FrK2Ag3Bi2 (R-3m)

FrK2Ag3Bi2 was built from FrK2Au3Bi2 (R-3m; itself a constructed crystal) by replacing Au by Ag.

Method
HSE06: hybrid DFT (VASP), gave the structure
r2SCAN: meta-GGA DFT (VASP), relaxed for itself
PET-MAD-S 1.6: machine-learned potential, relaxed for itself
TPSS: meta-GGA DFT (VASP), at the HSE06 geometry

Computing times, on virtual CPUs of a shared Intel Xeon server
Method | k-points | One run
HSE06 (VASP) | 2×2×2 | 6 min on 2 CPUs
r2SCAN (VASP) | 5×5×5 | 3.6 min on 2 CPUs
TPSS (VASP) | 5×5×5 | 5 min on 2 CPUs
DD-r2SCANH (VASP) | 3×3×3 | 2.7 min on 12 CPUs
PET-MAD-S 1.6 | n/a | under 1 s on 1 CPU
One run is the wall time to compute the 8-atom cell from scratch, at fixed geometry with those k-points, plus any analysis of its bands, orbitals and charges, which differs between methods. One run of DD-r2SCANH (VASP) leaves out the run for its permittivity. Semilocal runs correct the energies, forces and stresses of HSE06 (VASP) for a coarse k-mesh, and a single run's time leaves them out.

Spin-orbit coupling is left out of the properties listed below, though the crystal holds Bi. The HSE06 k-mesh is coarse, which can put its gap about 0.1 eV off.

Structure
data_FrK2Ag3Bi2
_symmetry_space_group_name_H-M 'R-3m'
_symmetry_Int_Tables_number 166
_cell_length_a 6.432
_cell_length_b 6.432
_cell_length_c 23.869
_cell_angle_alpha 90
_cell_angle_beta 90
_cell_angle_gamma 120
loop_
_atom_site_label
_atom_site_fract_x
_atom_site_fract_y
_atom_site_fract_z
K1 0 0 0.4161
Ag1 0 0.5 0.5
Bi1 0 0 0.2546
Fr1 0 0 0

Stability
At 0 K, PBEsol in the program VASP finds no imaginary vibration at the zone centre.

Properties
Property | Method and value
Band gap (eV) | HSE06 gives 1.44, r2SCAN gives 1.24, TPSS gives 1.01
Formation energy (eV/atom) | HSE06 gives −0.335, r2SCAN gives −0.343, PET-MAD-S 1.6 gives −0.333
Volume per atom (Å³) | HSE06 gives 35.63, r2SCAN gives 34.56, PET-MAD-S 1.6 gives 35.13
Bulk modulus (GPa) | HSE06 gives 17, r2SCAN gives 19, PET-MAD-S 1.6 gives 18
Harmonic-mean electron mass (m_e) | r2SCAN gives 0.242
Harmonic-mean hole mass (m_e) | r2SCAN gives 0.49

In HSE06 the gap is indirect; the conduction edge is mainly Bi s and Ag d.